Relaxed structures from a DFT study of Rh(acac)(CO)2 adsorbed on Rh(111) precovered with 5.1 O per nm²

They can include metastable forms and reference structures, such as a clean host or a free molecule. Learned potentials proposed many of the starting structures, and made any amorphous part.

A slab (C7H7O12Rh101), relaxed in rev-vdW-DF2 with the first 50 atoms held:
127
Lattice="13.4753 0 0 -6.7377 11.67 0 0 0 25" pbc="T T F"
Rh 0 1.556 6
Rh 2.695 1.556 6
Rh 5.39 1.556 6
Rh 8.085 1.556 6
Rh 10.78 1.556 6
Rh -1.347 3.89 6
Rh 1.348 3.89 6
Rh 4.043 3.89 6
Rh 6.738 3.89 6
Rh 9.433 3.89 6
Rh -2.695 6.224 6
Rh 0 6.224 6
Rh 2.695 6.224 6
Rh 5.39 6.224 6
Rh 8.085 6.224 6
Rh -4.043 8.558 6
Rh -1.347 8.558 6
Rh 1.348 8.558 6
Rh 4.043 8.558 6
Rh 6.738 8.558 6
Rh -5.39 10.892 6
Rh -2.695 10.892 6
Rh 0 10.892 6
Rh 2.695 10.892 6
Rh 5.39 10.892 6
Rh 1.348 0.778 8.2
Rh 4.043 0.778 8.2
Rh 6.738 0.778 8.2
Rh 9.433 0.778 8.2
Rh 12.128 0.778 8.2
Rh 0 3.112 8.2
Rh 2.695 3.112 8.2
Rh 5.39 3.112 8.2
Rh 8.085 3.112 8.2
Rh 10.78 3.112 8.2
Rh -1.347 5.446 8.2
Rh 1.348 5.446 8.2
Rh 4.043 5.446 8.2
Rh 6.738 5.446 8.2
Rh 9.433 5.446 8.2
Rh -2.695 7.78 8.2
Rh 0 7.78 8.2
Rh 2.695 7.78 8.2
Rh 5.39 7.78 8.2
Rh 8.085 7.78 8.2
Rh -4.043 10.114 8.2
Rh -1.347 10.114 8.2
Rh 1.348 10.114 8.2
Rh 4.043 10.114 8.2
Rh 6.738 10.114 8.2
Rh -1.342 2.335 10.315
Rh 4.041 2.333 10.346
Rh 2.693 4.678 10.345
Rh 8.078 4.662 10.334
Rh 1.349 7.005 10.311
Rh -5.382 9.333 10.344
Rh 2.692 9.326 10.346
Rh 2.685 0.004 10.39
Rh 10.779 0.007 10.352
Rh 1.348 2.316 10.382
Rh 6.731 2.336 10.377
Rh 9.437 2.347 10.382
Rh -2.683 4.678 10.377
Rh 0.013 4.66 10.39
Rh 5.372 4.665 10.361
Rh -1.347 6.999 10.379
Rh 4.051 7.024 10.415
Rh 6.745 7.008 10.389
Rh 9.426 7.006 10.389
Rh -0.002 9.336 10.418
Rh 5.398 9.334 10.382
Rh -2.696 9.353 10.377
Rh -1.331 11.666 10.351
Rh 1.351 11.666 10.369
Rh 6.714 11.654 10.416
Rh 2.686 10.902 12.448
Rh 8.084 1.587 12.511
Rh -0.018 1.529 12.59
Rh 5.439 1.55 12.584
Rh 10.747 1.588 12.577
Rh 6.673 3.832 12.598
Rh -1.303 3.906 12.584
Rh 1.361 3.881 12.561
Rh 4.002 3.898 12.588
Rh 9.424 3.869 12.562
Rh 0.012 6.175 12.587
Rh 2.712 6.243 12.582
Rh 5.361 6.191 12.573
Rh 1.33 8.549 12.563
Rh -1.363 8.598 12.558
Rh 6.763 8.568 12.577
Rh -5.422 10.921 12.599
Rh -2.632 10.94 12.559
Rh 2.666 1.534 12.733
Rh -2.654 6.219 12.684
Rh 8.048 6.179 12.7
Rh 4.086 8.516 12.704
Rh -4.049 8.601 12.696
Rh 0.093 10.869 12.719
Rh 5.337 10.913 12.767
O -1.356 2.349 13.817
O 1.34 6.981 13.818
O 4.157 0.739 13.875
O 2.671 3.208 13.874
O 9.46 5.324 13.862
O 6.61 5.355 13.864
O -2.618 7.851 13.883
O 7.999 9.409 13.871
C 4.292 8.349 14.647
Rh 3.521 10.217 14.741
C 5.382 11.069 14.714
C 0.37 11.191 14.946
H -0.656 11.522 15.146
C 8.102 0.545 15.301
O 9.349 0.34 15.399
H 6.631 2.14 15.373
C 0.644 9.853 15.45
O 4.612 7.63 15.519
H 8.34 2.661 15.633
H -1.459 9.355 15.626
O 1.804 9.359 15.564
O 6.021 11.415 15.634
C 7.601 1.869 15.81
H -0.318 7.971 15.809
C -0.483 9.037 16.012
H 7.467 1.77 16.903
H -0.476 9.176 17.107

A slab (C7H7O12Rh101), relaxed in rev-vdW-DF2 with the first 50 atoms held:
127
Lattice="13.4753 0 0 -6.7377 11.67 0 0 0 25" pbc="T T F"
Rh 0 1.556 6
Rh 2.695 1.556 6
Rh 5.39 1.556 6
Rh 8.085 1.556 6
Rh 10.78 1.556 6
Rh -1.347 3.89 6
Rh 1.348 3.89 6
Rh 4.043 3.89 6
Rh 6.738 3.89 6
Rh 9.433 3.89 6
Rh -2.695 6.224 6
Rh 0 6.224 6
Rh 2.695 6.224 6
Rh 5.39 6.224 6
Rh 8.085 6.224 6
Rh -4.043 8.558 6
Rh -1.347 8.558 6
Rh 1.348 8.558 6
Rh 4.043 8.558 6
Rh 6.738 8.558 6
Rh -5.39 10.892 6
Rh -2.695 10.892 6
Rh 0 10.892 6
Rh 2.695 10.892 6
Rh 5.39 10.892 6
Rh 1.348 0.778 8.2
Rh 4.043 0.778 8.2
Rh 6.738 0.778 8.2
Rh 9.433 0.778 8.2
Rh 12.128 0.778 8.2
Rh 0 3.112 8.2
Rh 2.695 3.112 8.2
Rh 5.39 3.112 8.2
Rh 8.085 3.112 8.2
Rh 10.78 3.112 8.2
Rh -1.347 5.446 8.2
Rh 1.348 5.446 8.2
Rh 4.043 5.446 8.2
Rh 6.738 5.446 8.2
Rh 9.433 5.446 8.2
Rh -2.695 7.78 8.2
Rh 0 7.78 8.2
Rh 2.695 7.78 8.2
Rh 5.39 7.78 8.2
Rh 8.085 7.78 8.2
Rh -4.043 10.114 8.2
Rh -1.347 10.114 8.2
Rh 1.348 10.114 8.2
Rh 4.043 10.114 8.2
Rh 6.738 10.114 8.2
Rh -1.344 2.33 10.343
Rh 4.042 2.334 10.34
Rh 9.427 2.331 10.335
Rh 1.35 7.001 10.315
Rh -5.384 9.339 10.344
Rh 2.695 9.328 10.347
Rh 2.69 0.004 10.394
Rh 10.777 0.009 10.358
Rh 1.353 2.32 10.367
Rh 6.728 2.339 10.372
Rh -2.683 4.68 10.388
Rh 0.002 4.656 10.41
Rh 2.68 4.675 10.38
Rh 5.373 4.67 10.366
Rh 8.091 4.661 10.353
Rh -1.339 7 10.352
Rh 4.044 7.026 10.422
Rh 6.735 7.015 10.356
Rh 9.424 7.001 10.383
Rh -2.697 9.349 10.38
Rh -0.001 9.334 10.416
Rh 5.394 9.348 10.385
Rh -1.33 11.664 10.35
Rh 1.347 11.657 10.369
Rh 6.715 11.663 10.432
Rh 2.691 10.908 12.447
Rh 8.041 1.557 12.504
Rh 0.026 1.538 12.605
Rh 5.45 1.554 12.583
Rh 10.721 1.566 12.579
Rh 4.04 3.906 12.568
Rh 6.734 3.851 12.587
Rh 9.43 3.894 12.558
Rh 0.014 6.222 12.579
Rh 2.72 6.237 12.593
Rh 5.389 6.202 12.588
Rh 8.062 6.162 12.572
Rh -2.691 6.258 12.579
Rh -1.368 8.583 12.572
Rh 1.342 8.552 12.564
Rh 6.753 8.578 12.576
Rh -5.408 10.915 12.594
Rh -2.619 10.925 12.56
Rh 2.734 1.514 12.728
Rh -1.377 3.932 12.697
Rh 1.358 3.884 12.661
Rh 4.096 8.527 12.71
Rh -4.048 8.567 12.695
Rh 0.098 10.853 12.718
Rh 5.354 10.981 12.75
O 1.35 6.991 13.823
O 4.193 0.721 13.883
O -0.018 3.051 13.855
O 10.65 3.076 13.863
O 2.788 3.18 13.872
O 6.731 5.405 13.851
O -2.632 7.763 13.886
O 8.006 9.401 13.862
C 4.343 8.384 14.649
Rh 3.543 10.243 14.739
C 5.362 11.175 14.698
C 0.382 11.179 14.946
H -0.646 11.501 15.147
C 8.105 0.54 15.305
O 9.352 0.343 15.411
H 6.623 2.125 15.376
C 0.668 9.841 15.444
O 4.686 7.682 15.526
H 8.334 2.656 15.617
H -1.43 9.321 15.611
O 1.833 9.359 15.557
O 5.977 11.579 15.612
C 7.598 1.865 15.807
H -0.273 7.949 15.794
C -0.452 9.012 15.999
H 7.476 1.774 16.902
H -0.451 9.147 17.095

A slab (C7H7O12Rh101), relaxed in rev-vdW-DF2 with the first 50 atoms held:
127
Lattice="13.4753 0 0 -6.7377 11.67 0 0 0 25" pbc="T T F"
Rh 0 1.556 6
Rh 2.695 1.556 6
Rh 5.39 1.556 6
Rh 8.085 1.556 6
Rh 10.78 1.556 6
Rh -1.347 3.89 6
Rh 1.348 3.89 6
Rh 4.043 3.89 6
Rh 6.738 3.89 6
Rh 9.433 3.89 6
Rh -2.695 6.224 6
Rh 0 6.224 6
Rh 2.695 6.224 6
Rh 5.39 6.224 6
Rh 8.085 6.224 6
Rh -4.043 8.558 6
Rh -1.347 8.558 6
Rh 1.348 8.558 6
Rh 4.043 8.558 6
Rh 6.738 8.558 6
Rh -5.39 10.892 6
Rh -2.695 10.892 6
Rh 0 10.892 6
Rh 2.695 10.892 6
Rh 5.39 10.892 6
Rh 1.348 0.778 8.2
Rh 4.043 0.778 8.2
Rh 6.738 0.778 8.2
Rh 9.433 0.778 8.2
Rh 12.128 0.778 8.2
Rh 0 3.112 8.2
Rh 2.695 3.112 8.2
Rh 5.39 3.112 8.2
Rh 8.085 3.112 8.2
Rh 10.78 3.112 8.2
Rh -1.347 5.446 8.2
Rh 1.348 5.446 8.2
Rh 4.043 5.446 8.2
Rh 6.738 5.446 8.2
Rh 9.433 5.446 8.2
Rh -2.695 7.78 8.2
Rh 0 7.78 8.2
Rh 2.695 7.78 8.2
Rh 5.39 7.78 8.2
Rh 8.085 7.78 8.2
Rh -4.043 10.114 8.2
Rh -1.347 10.114 8.2
Rh 1.348 10.114 8.2
Rh 4.043 10.114 8.2
Rh 6.738 10.114 8.2
Rh -1.346 2.333 10.315
Rh 8.08 4.671 10.32
Rh -1.335 7.001 10.341
Rh 1.352 7.002 10.306
Rh -5.384 9.335 10.346
Rh 2.691 9.324 10.345
Rh -1.333 11.666 10.348
Rh 2.684 0.004 10.392
Rh 10.781 0.004 10.352
Rh 1.345 2.316 10.376
Rh 4.043 2.336 10.363
Rh 6.726 2.348 10.402
Rh 9.43 2.343 10.376
Rh -2.688 4.678 10.396
Rh 0.013 4.656 10.393
Rh 2.695 4.675 10.361
Rh 5.381 4.669 10.361
Rh -4.04 7.009 10.37
Rh 4.049 7.022 10.405
Rh 6.744 6.999 10.39
Rh 0 9.338 10.417
Rh 5.397 9.333 10.382
Rh -2.693 9.355 10.382
Rh 1.35 11.664 10.367
Rh 6.712 11.651 10.419
Rh 2.69 10.893 12.446
Rh 8.088 1.528 12.521
Rh -0.019 1.532 12.589
Rh 5.436 1.51 12.574
Rh 10.749 1.587 12.575
Rh -1.347 3.931 12.592
Rh 1.357 3.87 12.552
Rh 9.435 3.895 12.556
Rh -2.639 6.245 12.581
Rh 0.011 6.169 12.595
Rh 5.378 6.238 12.575
Rh 8.082 6.205 12.572
Rh 2.679 6.253 12.567
Rh 1.326 8.539 12.562
Rh 6.75 8.528 12.586
Rh -1.365 8.585 12.572
Rh -5.425 10.902 12.598
Rh -2.645 10.927 12.559
Rh 2.665 1.529 12.73
Rh 6.738 3.845 12.703
Rh 4.03 3.899 12.679
Rh 4.077 8.527 12.719
Rh -4.033 8.563 12.696
Rh 0.089 10.855 12.724
Rh 5.342 10.914 12.77
O -1.355 2.361 13.811
O 8.205 4.696 13.848
O 1.325 6.984 13.828
O 4.149 0.722 13.879
O 2.6 3.17 13.896
O 5.372 4.747 13.868
O -2.623 7.755 13.885
O 8.007 9.382 13.857
C 4.286 8.36 14.662
Rh 3.515 10.228 14.746
C 5.381 11.077 14.715
C 0.363 11.192 14.94
H -0.664 11.52 15.14
C 8.09 0.552 15.292
O 9.339 0.351 15.395
H 6.597 2.126 15.397
O 4.616 7.648 15.535
C 0.639 9.857 15.451
H 8.302 2.675 15.61
H -1.462 9.351 15.614
O 1.8 9.369 15.573
O 6.015 11.423 15.639
C 7.583 1.871 15.809
H -0.316 7.973 15.81
C -0.488 9.039 16.009
H 7.48 1.774 16.905
H -0.489 9.182 17.103

A slab (C7H7O12Rh101), relaxed in rev-vdW-DF2 with the first 50 atoms held:
127
Lattice="13.4753 0 0 -6.7377 11.67 0 0 0 25" pbc="T T F"
Rh 0 1.556 6
Rh 2.695 1.556 6
Rh 5.39 1.556 6
Rh 8.085 1.556 6
Rh 10.78 1.556 6
Rh -1.347 3.89 6
Rh 1.348 3.89 6
Rh 4.043 3.89 6
Rh 6.738 3.89 6
Rh 9.433 3.89 6
Rh -2.695 6.224 6
Rh 0 6.224 6
Rh 2.695 6.224 6
Rh 5.39 6.224 6
Rh 8.085 6.224 6
Rh -4.043 8.558 6
Rh -1.347 8.558 6
Rh 1.348 8.558 6
Rh 4.043 8.558 6
Rh 6.738 8.558 6
Rh -5.39 10.892 6
Rh -2.695 10.892 6
Rh 0 10.892 6
Rh 2.695 10.892 6
Rh 5.39 10.892 6
Rh 1.348 0.778 8.2
Rh 4.043 0.778 8.2
Rh 6.738 0.778 8.2
Rh 9.433 0.778 8.2
Rh 12.128 0.778 8.2
Rh 0 3.112 8.2
Rh 2.695 3.112 8.2
Rh 5.39 3.112 8.2
Rh 8.085 3.112 8.2
Rh 10.78 3.112 8.2
Rh -1.347 5.446 8.2
Rh 1.348 5.446 8.2
Rh 4.043 5.446 8.2
Rh 6.738 5.446 8.2
Rh 9.433 5.446 8.2
Rh -2.695 7.78 8.2
Rh 0 7.78 8.2
Rh 2.695 7.78 8.2
Rh 5.39 7.78 8.2
Rh 8.085 7.78 8.2
Rh -4.043 10.114 8.2
Rh -1.347 10.114 8.2
Rh 1.348 10.114 8.2
Rh 4.043 10.114 8.2
Rh 6.738 10.114 8.2
Rh -0.002 0.009 10.342
Rh 1.349 2.334 10.321
Rh 8.084 4.671 10.321
Rh 10.772 4.664 10.347
Rh -2.695 9.336 10.322
Rh 2.692 9.334 10.319
Rh 1.354 11.666 10.344
Rh 5.373 0 10.36
Rh -1.348 2.348 10.388
Rh 4.037 2.336 10.405
Rh 6.732 2.34 10.361
Rh 9.42 2.331 10.388
Rh 0.007 4.668 10.36
Rh 2.692 4.662 10.353
Rh 5.396 4.669 10.351
Rh -4.034 6.992 10.397
Rh -1.342 7.016 10.36
Rh 1.348 7.007 10.407
Rh 4.036 7.006 10.354
Rh 6.734 6.998 10.406
Rh 5.387 9.326 10.367
Rh 8.089 9.321 10.361
Rh 0.003 9.351 10.399
Rh -4.059 11.665 10.401
Rh 4.05 11.665 10.389
Rh 10.776 1.559 12.536
Rh 2.731 1.538 12.596
Rh 8.1 1.516 12.583
Rh -0.03 1.594 12.594
Rh 5.375 1.579 12.616
Rh 9.409 3.85 12.601
Rh -1.392 3.898 12.589
Rh 1.346 3.866 12.587
Rh 4.108 3.891 12.59
Rh 6.75 3.911 12.589
Rh -2.671 6.21 12.573
Rh 0.021 6.221 12.612
Rh 2.657 6.167 12.596
Rh 5.353 6.276 12.591
Rh 8.085 6.258 12.592
Rh -4.025 8.509 12.596
Rh 1.308 8.54 12.6
Rh 6.726 8.526 12.632
Rh -1.314 8.603 12.599
Rh 4.019 8.568 12.578
Rh -5.417 10.881 12.559
Rh -2.758 10.898 12.604
Rh -0.002 10.929 12.572
Rh 2.73 10.896 12.601
Rh 5.403 10.938 12.571
O 1.358 2.309 13.822
O 8.091 4.687 13.83
O -2.697 9.332 13.828
O 2.669 9.333 13.823
O 6.735 0.795 13.85
O -1.347 5.442 13.854
O 4.034 5.443 13.855
O 6.722 10.137 13.86
H -3.437 7.295 15.563
H 8.857 5.956 15.806
H 6.561 6.46 15.852
H 4.221 6.683 15.93
H 3.476 8.322 15.923
C 6.73 7.53 15.974
C 8.067 7.959 16.084
C 2.013 0.221 16.156
C 12.889 0.649 16.237
O 2.972 0.854 16.197
C 9.177 6.947 16.15
C 5.596 8.333 16.221
O -5.025 9.178 16.199
Rh -6.239 10.809 16.165
O 12.204 1.57 16.28
C 4.249 7.685 16.375
O 5.606 9.604 16.395
H -3.964 6.867 17.197
H 4.023 7.601 17.45
